Relaxed surfaces of Cu3AsSe2S2 (C2)

Miller indices refer to the conventional cell with roughly a = 12.1 Å, b = 5.5 Å, c = 5.5 Å, beta = 116.5°. A slab's termination, or an adsorbate's site, needn't be the most stable one. Unless it was free, the lattice is the bulk crystal's, which may come from another functional.

A (101) slab with CO2H added as an adsorbate (4 As, 1 C, 12 Cu, 1 H, 2 O, 8 S and 8 Se atoms), relaxed in r2SCAN with the first 16 atoms held:
36
Lattice="5.402 0 0 0 15.2126 0 0 0 20.1107" pbc="T T F"
As 2.7 5.725 5.768
Se 1.381 11.384 5.8
Se 1.145 0.118 5.94
S 1.325 3.94 5.904
S 1.216 7.416 5.886
Cu 2.201 9.315 6.335
Cu 2.308 2.093 6.546
Cu 2.28 13.342 6.542
Cu 5.342 3.836 7.668
Se 4.07 9.59 7.728
Cu 0.029 7.573 7.813
Cu 0.102 11.561 7.765
As 5.262 0.069 7.907
S 4.016 2.018 7.913
Se 3.925 5.721 7.898
S 4.007 13.305 7.874
Se 1.2 3.889 9.729
S 1.297 7.613 9.705
As 2.563 9.549 9.731
S 1.3 11.502 9.745
Cu 2.73 13.274 9.743
Cu 2.75 2.059 9.815
Se 1.329 0.062 9.86
Cu 2.613 5.78 9.936
Cu 5 7.546 11.081
Cu 5.041 11.334 11.149
Cu 4.878 0.381 11.266
S 4.007 5.688 11.7
Se 3.771 9.465 11.75
Se 4.118 13.427 11.742
S 3.843 2.215 11.791
As 5.368 3.903 11.861
C 2.533 13.365 12.964
H 2.845 0.021 13.15
O 1.929 12.368 13.196
O 2.216 14.561 13.462

A (101) slab with CO2H added as an adsorbate (4 As, 1 C, 12 Cu, 1 H, 2 O, 8 S and 8 Se atoms), relaxed in r2SCAN with the first 16 atoms held:
36
Lattice="5.402 0 0 0 15.2126 0 0 0 20.1107" pbc="T T F"
As 2.7 5.725 5.768
Se 1.381 11.384 5.8
Se 1.145 0.118 5.94
S 1.325 3.94 5.904
S 1.216 7.416 5.886
Cu 2.201 9.315 6.335
Cu 2.308 2.093 6.546
Cu 2.28 13.342 6.542
Cu 5.342 3.836 7.668
Se 4.07 9.59 7.728
Cu 0.029 7.573 7.813
Cu 0.102 11.561 7.765
As 5.262 0.069 7.907
S 4.016 2.018 7.913
Se 3.925 5.721 7.898
S 4.007 13.305 7.874
Se 1.205 3.891 9.726
S 1.295 7.613 9.709
As 2.571 9.54 9.716
S 1.326 11.489 9.718
Cu 2.754 2.06 9.821
Cu 2.704 13.285 9.758
Se 1.325 0.061 9.863
Cu 2.613 5.782 9.935
Cu 5.005 7.55 11.091
Cu 5.07 11.33 11.1
Cu 4.908 0.425 11.286
S 4.004 5.698 11.699
Se 3.785 9.487 11.745
Se 4.125 13.423 11.683
S 3.839 2.235 11.801
As 5.361 3.905 11.855
C 3.057 13.101 13.348
O 1.866 13.069 13.399
H 4.775 12.983 14.157
O 3.839 12.921 14.409

A (101) slab with CO2H added as an adsorbate (4 As, 1 C, 12 Cu, 1 H, 2 O, 8 S and 8 Se atoms), relaxed in r2SCAN with the first 16 atoms held:
36
Lattice="5.402 0 0 0 15.2126 0 0 0 20.1107" pbc="T T F"
As 2.7 5.725 5.768
Se 1.381 11.384 5.8
Se 1.145 0.118 5.94
S 1.325 3.94 5.904
S 1.216 7.416 5.886
Cu 2.201 9.315 6.335
Cu 2.308 2.093 6.546
Cu 2.28 13.342 6.542
Cu 5.342 3.836 7.668
Se 4.07 9.59 7.728
Cu 0.029 7.573 7.813
Cu 0.102 11.561 7.765
As 5.262 0.069 7.907
S 4.016 2.018 7.913
Se 3.925 5.721 7.898
S 4.007 13.305 7.874
Se 1.255 3.896 9.704
S 1.252 7.653 9.716
As 2.555 9.555 9.688
S 1.255 11.484 9.745
Cu 2.748 2.034 9.811
Cu 2.751 13.236 9.792
Se 1.365 0.036 9.871
Cu 2.603 5.839 9.893
Cu 4.867 0.222 11.286
Cu 5.318 7.644 11.542
S 4.1 5.763 11.562
Se 3.768 9.5 11.626
Cu 5.372 11.334 11.582
S 3.954 2.181 11.716
Se 4.123 13.311 11.687
As 5.393 3.938 11.809
O 0.831 8.292 13.168
O 0.849 10.565 13.167
C 1.096 9.426 13.639
H 1.62 9.424 14.609

A (101) slab with CO2H added as an adsorbate (4 As, 1 C, 12 Cu, 1 H, 2 O, 8 S and 8 Se atoms), relaxed in r2SCAN with the first 16 atoms held:
36
Lattice="5.402 0 0 0 15.2126 0 0 0 20.1107" pbc="T T F"
As 2.7 5.725 5.768
Se 1.381 11.384 5.8
Se 1.145 0.118 5.94
S 1.325 3.94 5.904
S 1.216 7.416 5.886
Cu 2.201 9.315 6.335
Cu 2.308 2.093 6.546
Cu 2.28 13.342 6.542
Cu 5.342 3.836 7.668
Se 4.07 9.59 7.728
Cu 0.029 7.573 7.813
Cu 0.102 11.561 7.765
As 5.262 0.069 7.907
S 4.016 2.018 7.913
Se 3.925 5.721 7.898
S 4.007 13.305 7.874
Se 1.234 3.894 9.701
S 1.3 7.707 9.683
S 1.364 11.453 9.698
Cu 2.73 2.04 9.8
As 2.696 9.533 9.801
Cu 2.805 13.241 9.832
Se 1.379 0.015 9.876
Cu 2.565 5.845 9.857
Cu 5.089 11.479 11.125
Cu 4.92 0.35 11.26
S 4.055 5.752 11.529
Cu 5.385 7.529 11.505
S 3.903 2.228 11.73
Se 4.147 13.456 11.742
As 5.355 3.962 11.804
Se 4.079 9.513 11.891
O 1.05 7.776 13.151
O 5.351 9.663 13.731
C 0.815 8.76 13.889
H 1.434 8.864 14.793

A (101) slab with CO2H added as an adsorbate (4 As, 1 C, 12 Cu, 1 H, 2 O, 8 S and 8 Se atoms), relaxed in r2SCAN with the first 16 atoms held:
36
Lattice="5.402 0 0 0 15.2126 0 0 0 20.1107" pbc="T T F"
As 2.7 5.725 5.768
Se 1.381 11.384 5.8
Se 1.145 0.118 5.94
S 1.325 3.94 5.904
S 1.216 7.416 5.886
Cu 2.201 9.315 6.335
Cu 2.308 2.093 6.546
Cu 2.28 13.342 6.542
Cu 5.342 3.836 7.668
Se 4.07 9.59 7.728
Cu 0.029 7.573 7.813
Cu 0.102 11.561 7.765
As 5.262 0.069 7.907
S 4.016 2.018 7.913
Se 3.925 5.721 7.898
S 4.007 13.305 7.874
Se 1.222 3.887 9.723
S 1.295 7.615 9.715
As 2.552 9.552 9.719
S 1.292 11.522 9.745
Se 1.325 0.032 9.83
Cu 2.76 2.055 9.827
Cu 2.761 13.274 9.756
Cu 2.615 5.784 9.934
Cu 4.989 7.547 11.083
Cu 4.979 11.462 11.104
Cu 5.206 0.389 11.59
S 4.005 5.689 11.697
Se 3.799 9.511 11.721
Se 4.092 13.515 11.692
S 3.932 2.184 11.767
As 5.373 3.893 11.852
O 1.619 14.975 12.81
O 2.809 13.082 13.168
C 1.838 13.919 13.383
H 1.187 13.547 14.192

A (101) slab (4 As, 12 Cu, 8 S and 8 Se atoms), relaxed in r2SCAN with the first 16 atoms held:
32
Lattice="5.402 0 0 0 15.2126 0 0 0 20.1107" pbc="T T F"
As 2.7 5.725 5.768
Se 1.381 11.384 5.8
Se 1.145 0.118 5.94
S 1.325 3.94 5.904
S 1.216 7.416 5.886
Cu 2.201 9.315 6.335
Cu 2.308 2.093 6.546
Cu 2.28 13.342 6.542
Cu 5.342 3.836 7.668
Se 4.07 9.59 7.728
Cu 0.029 7.573 7.813
Cu 0.102 11.561 7.765
As 5.262 0.069 7.907
S 4.016 2.018 7.913
Se 3.925 5.721 7.898
S 4.007 13.305 7.874
Se 1.223 3.904 9.715
S 1.313 7.61 9.701
As 2.564 9.557 9.708
S 1.31 11.532 9.737
Cu 2.734 2.057 9.802
Cu 2.801 13.28 9.848
Se 1.373 0.037 9.883
Cu 2.638 5.793 9.941
Cu 5.007 7.53 11.072
Cu 4.983 11.501 11.073
Cu 4.911 0.314 11.275
S 3.916 2.207 11.731
S 4.022 5.682 11.707
Se 3.847 9.511 11.675
As 5.401 3.9 11.845
Se 4.08 13.458 11.813

A (101) slab (4 As, 12 Cu, 8 S and 8 Se atoms), relaxed in HSE06+D4 with the first 16 atoms held:
32
Lattice="5.402 0 0 0 15.2126 0 0 0 20.1107" pbc="T T F"
As 2.7 5.725 5.768
Se 1.381 11.384 5.8
Se 1.145 0.118 5.94
S 1.325 3.94 5.904
S 1.216 7.416 5.886
Cu 2.201 9.315 6.335
Cu 2.308 2.093 6.546
Cu 2.28 13.342 6.542
Cu 5.342 3.836 7.668
Se 4.07 9.59 7.728
Cu 0.029 7.573 7.813
Cu 0.102 11.561 7.765
As 5.262 0.069 7.907
S 4.016 2.018 7.913
Se 3.925 5.721 7.898
S 4.007 13.305 7.874
Se 1.206 3.977 9.702
S 1.384 7.715 9.657
As 2.617 9.574 9.661
S 1.399 11.461 9.682
Se 1.292 0.021 9.842
Cu 2.674 2.093 9.762
Cu 2.842 13.264 9.831
Cu 2.658 5.833 9.933
Cu 5.073 7.607 11.035
Cu 5.061 11.488 11.042
Cu 4.859 0.449 11.256
Se 3.826 9.551 11.635
S 3.864 2.338 11.705
S 4.058 5.762 11.697
Se 4.246 13.51 11.696
As 5.379 3.978 11.782

A (101) slab with CO2H added as an adsorbate (4 As, 1 C, 12 Cu, 1 H, 2 O, 8 S and 8 Se atoms), relaxed in HSE06+D4 with the first 16 atoms held:
36
Lattice="5.402 0 0 0 15.2126 0 0 0 20.1107" pbc="T T F"
As 2.7 5.725 5.768
Se 1.381 11.384 5.8
Se 1.145 0.118 5.94
S 1.325 3.94 5.904
S 1.216 7.416 5.886
Cu 2.201 9.315 6.335
Cu 2.308 2.093 6.546
Cu 2.28 13.342 6.542
Cu 5.342 3.836 7.668
Se 4.07 9.59 7.728
Cu 0.029 7.573 7.813
Cu 0.102 11.561 7.765
As 5.262 0.069 7.907
S 4.016 2.018 7.913
Se 3.925 5.721 7.898
S 4.007 13.305 7.874
Se 1.174 3.933 9.718
S 1.355 7.7 9.659
As 2.598 9.563 9.679
S 1.348 11.43 9.701
Cu 2.726 13.264 9.726
Se 1.257 0.037 9.814
Cu 2.672 2.062 9.758
Cu 2.605 5.802 9.911
Cu 5.042 7.582 11.042
Cu 5.075 11.343 11.143
Cu 4.796 0.424 11.254
S 3.772 2.291 11.737
S 4.016 5.724 11.673
Se 3.742 9.481 11.685
Se 4.11 13.439 11.717
As 5.303 3.922 11.779
C 2.534 13.329 12.894
O 1.954 12.319 13.121
H 2.792 15.197 13.108
O 2.164 14.511 13.379

A (101) slab with CO2H added as an adsorbate (4 As, 1 C, 12 Cu, 1 H, 2 O, 8 S and 8 Se atoms), relaxed in HSE06+D4 with the first 16 atoms held:
36
Lattice="5.402 0 0 0 15.2126 0 0 0 20.1107" pbc="T T F"
As 2.7 5.725 5.768
Se 1.381 11.384 5.8
Se 1.145 0.118 5.94
S 1.325 3.94 5.904
S 1.216 7.416 5.886
Cu 2.201 9.315 6.335
Cu 2.308 2.093 6.546
Cu 2.28 13.342 6.542
Cu 5.342 3.836 7.668
Se 4.07 9.59 7.728
Cu 0.029 7.573 7.813
Cu 0.102 11.561 7.765
As 5.262 0.069 7.907
S 4.016 2.018 7.913
Se 3.925 5.721 7.898
S 4.007 13.305 7.874
Se 1.177 3.938 9.717
S 1.355 7.7 9.665
As 2.606 9.554 9.666
S 1.372 11.421 9.674
Cu 2.694 13.281 9.738
Se 1.249 0.04 9.819
Cu 2.677 2.067 9.764
Cu 2.605 5.804 9.91
Cu 5.05 7.588 11.055
Cu 5.098 11.336 11.078
Cu 4.827 0.466 11.281
Se 4.125 13.43 11.648
S 3.771 2.317 11.746
S 4.013 5.736 11.674
Se 3.752 9.501 11.68
As 5.298 3.931 11.774
O 1.86 13.027 13.29
C 3.049 13.062 13.258
H 4.743 12.93 14.105
O 3.805 12.851 14.328

A (101) slab with CO2H added as an adsorbate (4 As, 1 C, 12 Cu, 1 H, 2 O, 8 S and 8 Se atoms), relaxed in HSE06+D4 with the first 16 atoms held:
36
Lattice="5.402 0 0 0 15.2126 0 0 0 20.1107" pbc="T T F"
As 2.7 5.725 5.768
Se 1.381 11.384 5.8
Se 1.145 0.118 5.94
S 1.325 3.94 5.904
S 1.216 7.416 5.886
Cu 2.201 9.315 6.335
Cu 2.308 2.093 6.546
Cu 2.28 13.342 6.542
Cu 5.342 3.836 7.668
Se 4.07 9.59 7.728
Cu 0.029 7.573 7.813
Cu 0.102 11.561 7.765
As 5.262 0.069 7.907
S 4.016 2.018 7.913
Se 3.925 5.721 7.898
S 4.007 13.305 7.874
Se 1.184 3.933 9.718
S 1.353 7.708 9.667
As 2.597 9.564 9.665
S 1.368 11.445 9.69
Cu 2.756 13.277 9.746
Se 1.227 0.008 9.828
Cu 2.679 2.051 9.774
Cu 2.599 5.806 9.904
Cu 5.044 7.609 11.05
Cu 5.05 11.401 11.067
Cu 4.915 0.501 11.394
S 3.781 2.337 11.748
S 4.011 5.756 11.665
Se 3.754 9.525 11.67
Se 4.159 13.486 11.658
As 5.294 3.948 11.767
O 1.801 14.94 12.788
O 2.985 13.044 13.077
C 2.029 13.9 13.349
H 1.434 13.527 14.197

A (101) slab (4 As, 12 Cu, 8 S and 8 Se atoms), relaxed in RPBE:
32
Lattice="5.5319 0 0 0 15.6069 0 0 0 20.2442" pbc="T T F"
As 2.747 5.887 7.033
S 1.268 7.631 7.143
Se 1.422 11.684 7.075
Se 1.193 0.136 7.191
S 1.352 4.073 7.18
Cu 2.278 9.573 7.586
Cu 2.362 2.176 7.773
Cu 2.341 13.698 7.781
Cu 5.447 3.949 8.963
Se 4.172 9.834 9.031
Cu 0.046 7.774 9.102
Cu 0.092 11.866 9.06
As 5.386 0.087 9.19
S 4.097 2.094 9.192
Se 4.02 5.894 9.191
S 4.09 13.646 9.161
Cu 2.812 2.123 11.142
Se 1.254 4.003 11.054
S 1.331 7.803 11.052
As 2.62 9.81 11.055
S 1.324 11.858 11.084
Se 1.406 0.063 11.214
Cu 2.858 13.638 11.185
Cu 2.681 5.948 11.282
Cu 5.128 7.721 12.471
Cu 5.107 11.806 12.463
Cu 5.044 0.324 12.658
S 4.034 2.266 13.101
S 4.118 5.824 13.064
Se 3.959 9.761 13.053
As 5.513 4.01 13.211
Se 4.188 13.82 13.169

A (101) slab with O added as an adsorbate (4 As, 12 Cu, 1 O, 8 S and 8 Se atoms), relaxed in RPBE with the first 16 atoms held:
33
Lattice="5.5319 0 0 0 15.6069 0 0 0 20.2442" pbc="T T F"
As 2.747 5.887 5.783
Se 1.422 11.684 5.825
Se 1.193 0.136 5.941
S 1.352 4.073 5.93
S 1.268 7.631 5.893
Cu 2.278 9.573 6.336
Cu 2.362 2.176 6.523
Cu 2.341 13.698 6.531
Cu 5.447 3.949 7.713
Se 4.172 9.834 7.781
Cu 0.092 11.866 7.81
As 5.386 0.087 7.94
S 4.097 2.094 7.942
Se 4.02 5.894 7.941
Cu 0.046 7.774 7.852
S 4.09 13.646 7.911
Se 1.293 4.024 9.78
S 1.358 7.796 9.788
As 2.637 9.81 9.809
S 1.332 11.868 9.824
Cu 2.852 2.141 9.933
Cu 2.856 13.65 9.934
Se 1.419 0.078 9.957
Cu 2.734 5.96 10.095
Cu 5.172 7.732 11.222
Cu 5.127 11.789 11.208
Cu 5.081 0.311 11.418
Se 3.976 9.759 11.805
S 4.025 2.194 11.907
As 5.476 4.005 11.931
S 4.123 5.902 11.89
Se 4.202 13.806 11.904
O 0.943 3.989 13.234

A (101) slab with O added as an adsorbate (4 As, 12 Cu, 1 O, 8 S and 8 Se atoms), relaxed in RPBE with the first 16 atoms held:
33
Lattice="5.5319 0 0 0 15.6069 0 0 0 20.2442" pbc="T T F"
As 2.747 5.887 5.783
Se 1.422 11.684 5.825
Se 1.193 0.136 5.941
S 1.352 4.073 5.93
S 1.268 7.631 5.893
Cu 2.278 9.573 6.336
Cu 2.362 2.176 6.523
Cu 2.341 13.698 6.531
Cu 5.447 3.949 7.713
Se 4.172 9.834 7.781
Cu 0.092 11.866 7.81
As 5.386 0.087 7.94
S 4.097 2.094 7.942
Se 4.02 5.894 7.941
Cu 0.046 7.774 7.852
S 4.09 13.646 7.911
Se 1.226 4.045 9.823
S 1.334 7.836 9.796
As 2.631 9.816 9.804
S 1.333 11.81 9.823
Se 1.483 0.011 9.939
Cu 2.81 2.174 9.876
Cu 2.685 5.977 10.019
Cu 2.933 13.555 9.951
Cu 5.137 7.824 11.205
Cu 5.12 11.807 11.202
Cu 5.311 15.576 11.5
S 4.115 5.927 11.825
Se 3.912 9.792 11.837
S 3.742 2.539 11.992
As 5.507 4.16 11.991
Se 4.026 13.667 12.058
O 4.366 1.235 12.642

A (30-1) slab (4 As, 12 Cu, 8 S and 8 Se atoms), relaxed in RPBE:
32
Lattice="5.5319 0 0 0 15.7087 0 0 0 20.1984" pbc="T T F"
Se 3.968 4.065 7.053
As 2.346 5.884 7.081
Se 3.951 7.725 7.097
S 3.848 0.15 7.206
S 4.079 11.788 7.309
Cu 3.031 9.822 7.625
Cu 3.181 13.835 7.623
Cu 2.852 2.056 7.679
Cu 5.248 0.152 8.971
S 1.082 2.039 9.071
Cu 5.39 4.028 9.066
Cu 5.335 7.657 9.112
Se 1.182 9.709 9.105
Se 1.281 13.912 9.063
S 1.261 5.89 9.177
As 5.332 11.803 9.196
As 2.566 1.989 11.002
S 4.027 7.903 11.021
Se 3.948 4.083 11.094
Cu 2.569 6.135 11.086
Cu 2.624 9.764 11.132
S 3.848 11.754 11.127
Se 4.047 15.589 11.136
Cu 2.482 13.64 11.228
Cu 0.086 11.737 12.519
Cu 0.265 3.97 12.574
Cu 0.415 15.666 12.576
S 1.313 2.004 12.889
S 1.082 13.642 12.993
Se 1.185 6.067 13.101
As 5.112 7.908 13.117
Se 1.202 9.727 13.145

A (30-1) slab with O added as an adsorbate (4 As, 12 Cu, 1 O, 8 S and 8 Se atoms), relaxed in RPBE with the first 16 atoms held:
33
Lattice="5.5319 0 0 0 15.7087 0 0 0 20.1984" pbc="T T F"
Se 3.968 4.065 5.803
As 2.346 5.884 5.831
Se 3.951 7.725 5.847
S 3.848 0.15 5.956
S 4.079 11.788 6.059
Cu 2.852 2.056 6.429
Cu 3.031 9.822 6.375
Cu 3.181 13.835 6.373
Cu 5.248 0.152 7.721
S 1.082 2.039 7.821
Cu 5.39 4.028 7.816
Se 1.281 13.912 7.813
S 1.261 5.89 7.927
Cu 5.335 7.657 7.862
Se 1.182 9.709 7.855
As 5.332 11.803 7.946
S 3.989 7.884 9.748
As 2.556 1.988 9.752
Se 3.934 4.089 9.834
Cu 2.515 6.124 9.892
Cu 2.591 9.754 9.926
S 3.844 11.745 9.867
Se 4.04 15.583 9.878
Cu 2.483 13.635 9.977
Cu 0.231 3.954 11.328
Cu 0.069 11.733 11.266
Cu 0.399 15.657 11.323
S 1.296 1.994 11.631
S 1.08 13.638 11.735
As 5.189 7.908 11.836
Se 1.206 5.986 11.92
Se 1.234 9.802 11.957
O 4.106 7.915 13.074

A (30-1) slab with O added as an adsorbate (4 As, 12 Cu, 1 O, 8 S and 8 Se atoms), relaxed in RPBE with the first 16 atoms held:
33
Lattice="5.5319 0 0 0 15.7087 0 0 0 20.1984" pbc="T T F"
Se 3.968 4.065 5.803
As 2.346 5.884 5.831
Se 3.951 7.725 5.847
S 3.848 0.15 5.956
S 4.079 11.788 6.059
Cu 2.852 2.056 6.429
Cu 3.031 9.822 6.375
Cu 3.181 13.835 6.373
Cu 5.248 0.152 7.721
S 1.082 2.039 7.821
Cu 5.39 4.028 7.816
Se 1.281 13.912 7.813
S 1.261 5.89 7.927
Cu 5.335 7.657 7.862
Se 1.182 9.709 7.855
As 5.332 11.803 7.946
As 2.586 1.98 9.753
Cu 2.579 6.119 9.835
S 4.039 7.894 9.785
Se 3.971 4.065 9.861
Cu 2.601 9.732 9.903
S 3.821 11.755 9.879
Cu 2.551 13.669 9.898
Se 4.068 15.564 9.904
Cu 0.017 11.586 11.26
Cu 0.451 15.641 11.279
Cu 0.289 3.927 11.353
S 1.374 1.962 11.661
S 1.132 13.538 11.697
Se 1.202 6.039 11.858
As 5.128 7.876 11.878
Se 1.241 9.702 11.964
O 1.831 13.571 13.057

A (30-1) slab with O added as an adsorbate (4 As, 12 Cu, 1 O, 8 S and 8 Se atoms), relaxed in RPBE with the first 16 atoms held:
33
Lattice="5.5319 0 0 0 15.7087 0 0 0 20.1984" pbc="T T F"
Se 3.968 4.065 5.803
As 2.346 5.884 5.831
Se 3.951 7.725 5.847
S 3.848 0.15 5.956
S 4.079 11.788 6.059
Cu 2.852 2.056 6.429
Cu 3.031 9.822 6.375
Cu 3.181 13.835 6.373
Cu 5.248 0.152 7.721
S 1.082 2.039 7.821
Cu 5.39 4.028 7.816
Se 1.281 13.912 7.813
S 1.261 5.89 7.927
Cu 5.335 7.657 7.862
Se 1.182 9.709 7.855
As 5.332 11.803 7.946
As 2.525 2.056 9.763
Se 3.936 4.122 9.822
S 4.039 7.904 9.773
Cu 2.545 6.166 9.852
Cu 2.598 9.75 9.888
S 3.9 11.742 9.859
Se 3.887 15.649 9.873
Cu 2.416 13.577 9.967
Cu 0.193 11.63 11.149
Cu 0.224 4.017 11.309
Cu 0.086 0.28 11.437
S 1.348 2.11 11.691
Se 1.176 6.092 11.878
As 5.096 7.916 11.877
Se 1.279 9.69 11.96
S 1.537 13.228 12.012
O 0.586 14.426 12.452
